Relaxed structures: ScSi on Si(001), with segregated In

The contact is strained to fit the semiconductor's face, in one or more orientations, and the learned potential PET-MAD chose the terminations. DFT then relaxed each cell, with the semiconductor's middle held.

A periodic cell with two interfaces (In2Sc24Si78), relaxed in r2SCAN:
104
Lattice="7.6929 0 0 0 7.6929 0 1.9193 -3.8536 34.1855" pbc="T T T"
Si 3.846 1.923 0.68
Si 7.693 1.923 0.68
Si 3.846 5.77 0.68
Si 7.693 5.77 0.68
Si 1.923 1.923 2.04
Si 5.77 1.923 2.04
Si 1.923 5.77 2.04
Si 5.77 5.77 2.04
Si 1.923 0 3.4
Si 5.77 0 3.4
Si 1.923 3.846 3.4
Si 5.77 3.846 3.4
Si 3.846 0 4.76
Si 7.693 0 4.76
Si 3.846 3.846 4.76
Si 7.693 3.846 4.76
Si 3.865 1.907 6.127
Si 7.671 1.907 6.126
Si 3.865 5.785 6.127
Si 7.671 5.785 6.126
Si 1.921 1.781 7.411
Si 1.921 5.909 7.411
Si 5.768 1.936 7.536
Si 5.768 5.754 7.536
In 1.921 3.845 8.772
Si 1.921 -0.002 8.893
Si 5.767 -0.001 8.896
Si 5.767 3.845 8.963
Si 3.837 -0.002 10.42
Si 7.697 -0.002 10.421
Si 3.911 3.845 10.538
Si 7.624 3.845 10.538
Sc 1.921 1.948 11.032
Sc 1.921 5.742 11.033
Sc 5.767 1.91 11.074
Sc 5.767 5.779 11.075
Sc 3.843 -0.003 13.191
Sc 7.693 -0.003 13.189
Sc 3.85 3.845 13.232
Sc 7.685 3.845 13.231
Si 1.922 1.925 13.801
Si 5.768 1.912 13.827
Si 1.921 5.764 13.803
Si 5.768 5.777 13.829
Si 3.844 1.913 15.414
Si 7.692 1.913 15.409
Si 3.844 5.774 15.417
Si 7.692 5.775 15.414
Sc 1.922 -0.001 15.995
Sc 5.768 0 16.004
Sc 1.922 3.842 15.996
Sc 5.768 3.842 16.003
Sc 3.844 -1.925 18.18
Sc 7.691 -1.924 18.173
Sc 3.844 1.918 18.182
Sc 7.691 1.918 18.172
Si 1.922 0.004 18.763
Si 5.767 0.005 18.768
Si 1.922 3.836 18.76
Si 5.767 3.836 18.763
Si 7.691 3.834 20.349
Si 3.844 -0.007 20.376
Si 7.691 0.005 20.351
Si 3.845 3.847 20.375
Sc 1.916 -1.928 20.946
Sc 5.773 -1.927 20.948
Sc 1.923 1.921 20.988
Sc 5.766 1.92 20.989
Sc 3.844 -0.03 23.147
Sc 7.691 0.006 23.104
Sc 7.691 3.832 23.104
Sc 3.844 3.868 23.146
Si 1.855 -1.928 23.642
Si 5.833 -1.928 23.642
Si 1.927 1.919 23.761
Si 5.761 1.919 23.76
Si 7.69 -1.929 25.218
Si 3.844 1.918 25.289
Si 7.691 1.917 25.286
In 3.844 -1.929 25.409
Si 7.691 -0.02 26.647
Si 7.69 3.854 26.647
Si 3.843 0.135 26.772
Si 3.843 3.7 26.772
Si 1.9 0.009 28.058
Si 5.787 0.009 28.057
Si 1.899 3.824 28.058
Si 5.786 3.824 28.057
Si 1.919 -1.93 29.426
Si 5.766 -1.93 29.426
Si 1.919 1.916 29.426
Si 5.766 1.916 29.426
Si 3.843 -1.93 30.786
Si 7.689 -1.93 30.786
Si 3.843 1.916 30.786
Si 7.689 1.916 30.786
Si 3.843 -0.007 32.146
Si 7.689 -0.007 32.146
Si 3.843 3.839 32.146
Si 7.689 3.839 32.146
Si 1.919 -0.007 33.506
Si 5.766 -0.007 33.506
Si 1.919 3.839 33.506
Si 5.766 3.839 33.506

A periodic cell with two interfaces (In2Sc21Si90), relaxed in r2SCAN:
113
Lattice="7.6929 0 0 0 7.6929 0 1.9143 3.8162 37.7794" pbc="T T T"
Si 3.846 1.923 0.68
Si 7.693 1.923 0.68
Si 3.846 5.77 0.68
Si 7.693 5.77 0.68
Si 1.923 1.923 2.04
Si 5.77 1.923 2.04
Si 1.923 5.77 2.04
Si 5.77 5.77 2.04
Si 1.923 3.846 3.4
Si 5.77 3.846 3.4
Si 1.923 7.693 3.4
Si 5.77 7.693 3.4
Si 3.846 3.846 4.76
Si 7.693 3.846 4.76
Si 3.846 7.693 4.76
Si 7.693 7.693 4.76
Si 7.689 1.905 6.109
Si 3.849 5.783 6.117
Si 7.688 5.787 6.111
Si 3.846 1.904 6.151
Si 1.887 1.886 7.493
Si 5.801 1.881 7.507
Si 1.917 5.791 7.46
Si 5.774 5.789 7.48
Si 5.81 3.848 8.781
Si 1.907 3.857 8.765
Si 1.883 7.661 8.904
Si 5.768 7.659 8.939
Si 3.85 3.854 10.027
Si 7.72 3.864 10.162
Si 3.804 7.75 10.265
Si 7.686 7.564 10.369
Si 7.67 1.949 11.521
Si 3.882 2.049 11.461
In 3.943 5.678 11.799
Si 7.671 5.553 11.867
Si 1.951 2.648 12.706
Si 5.767 2.363 12.853
Sc 1.907 7.748 12.922
Si 5.875 4.749 13.265
Si 1.855 4.895 13.298
Si 3.915 8.769 14.598
Si 7.601 8.758 14.604
Sc 3.875 5.979 14.947
Sc 7.659 5.98 15.004
Sc 1.896 3.007 15.432
Sc 5.782 3.06 15.47
Si 1.922 7.823 15.867
Si 5.759 7.782 15.905
Si 3.829 4.18 17.085
Si 7.698 4.173 17.123
Sc 3.856 8.947 17.534
Sc 7.672 8.937 17.548
Sc 1.923 6.037 17.948
Sc 5.76 6.018 17.967
Si 1.921 3.133 18.335
Si 5.761 3.135 18.355
Si 3.843 7.138 19.649
Si 7.686 7.135 19.649
Sc 3.839 4.237 20.054
Sc 7.69 4.233 20.057
Sc 1.918 9.022 20.454
Sc 5.764 9.013 20.48
Si 1.917 6.108 20.856
Si 5.766 6.092 20.885
Si 3.845 2.432 22.152
Si 7.685 2.429 22.156
Sc 3.842 7.214 22.571
Sc 7.688 7.215 22.575
Sc 1.917 4.323 22.956
Sc 5.766 4.295 22.991
Si 1.919 9.169 23.356
Si 5.764 9.158 23.413
Si 3.81 5.326 24.641
Si 7.719 5.328 24.641
Sc 1.92 7.233 25.218
Sc 5.764 7.211 25.303
Sc 3.753 10.05 25.301
Sc 7.776 10.049 25.302
Si 1.918 4.545 25.969
In 5.765 4.313 26.294
Si 1.917 8.828 27.431
Si 5.763 8.97 27.398
Si 1.916 6.166 27.767
Si 5.762 6.37 27.873
Si 3.836 9.467 28.772
Si 7.689 9.467 28.771
Si 3.836 5.799 29.053
Si 7.689 5.799 29.053
Si 3.832 3.739 30.197
Si 7.692 3.739 30.196
Si 3.824 7.706 30.377
Si 7.701 7.706 30.377
Si 1.915 3.79 31.604
Si 5.762 3.785 31.597
Si 1.915 7.691 31.712
Si 5.762 7.681 31.69
Si 1.914 5.739 33.02
Si 5.761 5.739 33.02
Si 1.914 9.586 33.02
Si 5.761 9.586 33.02
Si 3.837 5.739 34.38
Si 7.684 5.739 34.38
Si 3.837 9.586 34.38
Si 7.684 9.586 34.38
Si 3.837 3.816 35.739
Si 7.684 3.816 35.739
Si 3.837 7.663 35.739
Si 7.684 7.663 35.739
Si 1.914 3.816 37.099
Si 5.761 3.816 37.099
Si 1.914 7.663 37.099
Si 5.761 7.663 37.099

A periodic cell with two interfaces (In2Sc24Si98), relaxed in r2SCAN:
124
Lattice="3.8464 7.6929 0 -7.6929 3.8464 0 -1.9648 -3.51 32.8213" pbc="T T T"
Si -3.846 1.923 0.68
Si 0 1.923 0.68
Si -3.846 5.77 0.68
Si 0 5.77 0.68
Si -3.846 9.616 0.68
Si -1.923 1.923 2.04
Si -5.77 5.77 2.04
Si -1.923 5.77 2.04
Si 1.923 5.77 2.04
Si -1.923 9.616 2.04
Si -5.77 3.846 3.4
Si -1.923 3.846 3.4
Si -5.77 7.693 3.4
Si -1.923 7.693 3.4
Si 1.923 7.693 3.4
Si -7.693 3.846 4.76
Si -3.846 3.846 4.76
Si 0 3.846 4.76
Si -3.846 7.693 4.76
Si 0 7.693 4.76
Si -3.827 1.901 6.108
Si 0.037 1.921 6.127
Si -3.855 5.799 6.115
Si -3.905 9.626 6.117
Si 0.009 5.753 6.152
Si -5.795 1.918 7.377
Si -1.888 1.824 7.471
Si -1.949 5.708 7.46
Si -5.743 5.893 7.523
Si 1.908 5.793 7.594
Si -5.701 3.847 8.623
Si -2.048 3.756 8.717
Si -1.88 0.02 9.006
Si -5.774 7.762 9.018
In -1.898 7.697 9.109
Si -3.949 3.368 10.074
Si -7.438 3.703 10.106
Si -0.243 4.224 10.078
Si -3.585 0.877 10.591
Si -3.972 7.148 10.694
Si 0.128 2.041 10.999
Sc -6.27 1.731 11.877
Sc -2.248 3.059 12.025
Sc 1.53 4.262 12.017
Sc -5.12 5.019 12.045
Sc -1.279 6.315 11.981
Sc -1.337 -0.04 12.155
Si -3.729 0.724 13.1
Si -3.697 7.121 13.125
Si 0.165 1.988 13.335
Si -4.477 2.954 13.729
Si -4.445 9.369 13.742
Si -0.588 4.258 13.794
Sc -3.015 5.039 14.845
Sc -6.85 3.745 14.885
Sc 0.845 6.347 14.86
Sc -5.767 7.083 15.036
Sc -1.982 8.342 14.964
Sc -2.01 1.942 15.053
Si -4.396 2.743 16.131
Si -0.52 4.043 16.169
Si -4.357 9.178 16.15
Si -1.256 -0.129 16.697
Si -5.148 4.975 16.678
Si -1.279 6.264 16.664
Sc -3.634 0.667 17.782
Sc -3.725 7.064 17.791
Sc 0.164 1.972 17.865
Sc -6.489 2.708 17.946
Sc -2.671 3.977 17.95
Sc 1.227 5.27 17.968
Si -1.181 6.039 19.049
Si -1.169 -0.326 19.115
Si -5.083 4.787 19.114
Si -5.778 0.576 19.484
Si -1.958 1.929 19.683
Si -5.827 7.057 19.692
Sc -8.089 1.442 20.706
Sc -4.376 2.635 20.684
Sc -0.588 4.004 20.842
Sc -3.378 6.031 20.788
Sc -3.271 -0.454 20.876
Sc -7.152 4.757 20.965
Si -5.739 0.455 21.827
Si -2.126 1.78 22.11
Si -5.565 6.967 22.253
Si -6.062 2.634 22.704
Si 1.804 5.54 22.738
Si -1.713 5.951 22.759
In -0.042 2.29 23.728
Si -3.898 2.33 23.77
Si -3.844 6.127 23.857
Si -7.845 2.169 24.09
Si 0.067 6.106 24.19
Si -3.893 4.196 25.23
Si -3.853 0.463 25.284
Si -0.076 0.274 25.353
Si -3.842 7.943 25.36
Si -0.066 4.192 25.456
Si -5.764 0.336 26.695
Si -1.973 0.367 26.706
Si -5.805 4.163 26.662
Si -2.022 4.192 26.711
Si 1.907 4.162 26.716
Si -1.965 -1.587 28.062
Si -5.811 2.26 28.062
Si -1.965 2.26 28.062
Si -5.811 6.106 28.062
Si -1.965 6.106 28.062
Si -3.888 -1.587 29.421
Si -7.734 2.26 29.421
Si -3.888 2.26 29.421
Si -0.042 2.26 29.421
Si -3.888 6.106 29.421
Si -7.734 0.336 30.781
Si -3.888 0.336 30.781
Si -0.042 0.336 30.781
Si -3.888 4.183 30.781
Si -0.042 4.183 30.781
Si -5.811 0.336 32.141
Si -1.965 0.336 32.141
Si -5.811 4.183 32.141
Si -1.965 4.183 32.141
Si 1.882 4.183 32.141

A periodic cell with two interfaces (In2Sc30Si108), relaxed in r2SCAN:
140
Lattice="3.8464 7.6929 0 -7.6929 3.8464 0 1.5352 -0.7889 37.099" pbc="T T T"
Si -3.846 1.923 0.68
Si 0 1.923 0.68
Si -3.846 5.77 0.68
Si 0 5.77 0.68
Si -3.846 9.616 0.68
Si -1.923 1.923 2.04
Si -5.77 5.77 2.04
Si -1.923 5.77 2.04
Si 1.923 5.77 2.04
Si -1.923 9.616 2.04
Si -5.77 3.846 3.4
Si -1.923 3.846 3.4
Si 1.923 3.846 3.4
Si -1.923 7.693 3.4
Si 1.923 7.693 3.4
Si 0 0 4.76
Si -3.846 3.846 4.76
Si 0 3.846 4.76
Si -3.846 7.693 4.76
Si 0 7.693 4.76
Si -3.767 1.915 6.098
Si 0.056 1.912 6.149
Si -3.864 5.781 6.138
Si -0.037 5.772 6.127
Si -3.933 9.613 6.118
Si -1.92 9.672 7.292
Si -1.849 1.806 7.502
Si -1.954 5.845 7.478
Si 1.828 5.732 7.565
Si -5.732 5.792 7.592
Si -1.91 7.821 8.676
Si -5.782 3.764 8.775
Si 1.96 3.861 9.035
Si 1.883 7.633 8.955
In -1.921 3.84 9.057
Si -3.704 8.445 10.024
Si 3.908 6.996 10.078
Si -0.116 8.288 10.087
Si -4.104 2.983 10.213
Si 0.17 3.816 10.686
Sc -0.286 1.151 12.133
Sc 0.415 6.392 12.111
Sc -4.973 7.25 12.133
Sc -1.922 9.484 12.07
Sc -2.564 4.094 12.182
Si -5.278 4.547 12.778
Si 3.068 6.062 12.809
Si -2.274 6.771 12.796
Si 0.891 9.152 12.794
Si 0.091 3.746 13.013
Si -3.784 5.665 14.349
Si -0.696 7.962 14.319
Si -3.015 11.07 14.304
Si -1.477 2.56 14.423
Si 1.614 4.934 14.418
Sc -3.393 8.372 14.946
Sc 1.254 2.21 15.015
Sc -4.169 2.959 14.956
Sc -1.107 5.292 15.006
Sc 1.993 7.603 14.99
Sc -0.699 7.978 17.125
Sc -3.003 11.043 17.118
Sc -1.461 2.589 17.169
Sc 1.595 4.891 17.162
Sc -3.777 5.658 17.16
Si -3.387 8.359 17.733
Si 1.229 2.187 17.773
Si -4.164 2.968 17.758
Si -1.092 5.286 17.765
Si 1.995 7.589 17.759
Si -0.314 1.04 19.338
Si 0.447 6.442 19.329
Si -4.925 7.192 19.329
Si -1.851 9.512 19.342
Si -2.627 4.12 19.363
Sc 0.078 3.739 19.94
Sc 3.138 6.043 19.926
Sc -2.239 6.817 19.938
Sc -5.314 4.503 19.978
Sc 0.837 9.128 19.973
Sc -0.306 1.057 22.11
Sc 2.791 3.355 22.08
Sc -2.625 4.108 22.144
Sc 0.429 6.437 22.089
Sc -1.852 9.518 22.148
Si 0.064 3.708 22.678
Si 3.154 6.082 22.675
Si -2.246 6.813 22.748
Si -5.318 4.524 22.792
Si 0.846 9.109 22.781
Si 1.634 4.894 24.082
Si -1.415 2.601 24.304
Si -3.737 5.691 24.322
Si 4.607 7.204 24.286
Si -0.734 7.916 24.301
Sc -1.023 5.24 24.916
Sc 1.257 2.296 24.968
Sc -4.228 2.934 25.027
Sc 1.957 7.535 24.985
Sc -3.434 8.395 24.965
Si 1.708 4.946 26.41
Si -2.564 4.124 26.883
Si 1.601 0.442 27.018
Si -2.423 1.735 27.01
Si -2.163 9.585 27.072
In -0.382 4.98 28.04
Si -0.423 1.081 28.142
Si 3.499 5.001 28.061
Si -4.242 4.904 28.322
Si -0.37 8.96 28.42
Si -4.194 6.931 29.505
Si 3.366 6.871 29.531
Si -0.312 2.946 29.596
Si -0.415 6.984 29.619
Si -4.228 3.118 29.805
Si 1.593 3.047 30.949
Si -2.23 3.05 31.001
Si -2.325 6.917 30.959
Si 1.501 6.907 30.971
Si -2.394 10.748 30.979
Si 1.535 1.134 32.339
Si -2.311 4.981 32.339
Si 1.535 4.981 32.339
Si -2.311 8.827 32.339
Si 1.535 8.827 32.339
Si -0.388 1.134 33.699
Si -4.234 4.981 33.699
Si -0.388 4.981 33.699
Si 3.458 4.981 33.699
Si -0.388 8.827 33.699
Si -4.234 3.058 35.059
Si -0.388 3.058 35.059
Si -4.234 6.904 35.059
Si -0.388 6.904 35.059
Si 3.458 6.904 35.059
Si -6.158 3.058 36.419
Si -2.311 3.058 36.419
Si 1.535 3.058 36.419
Si -2.311 6.904 36.419
Si 1.535 6.904 36.419
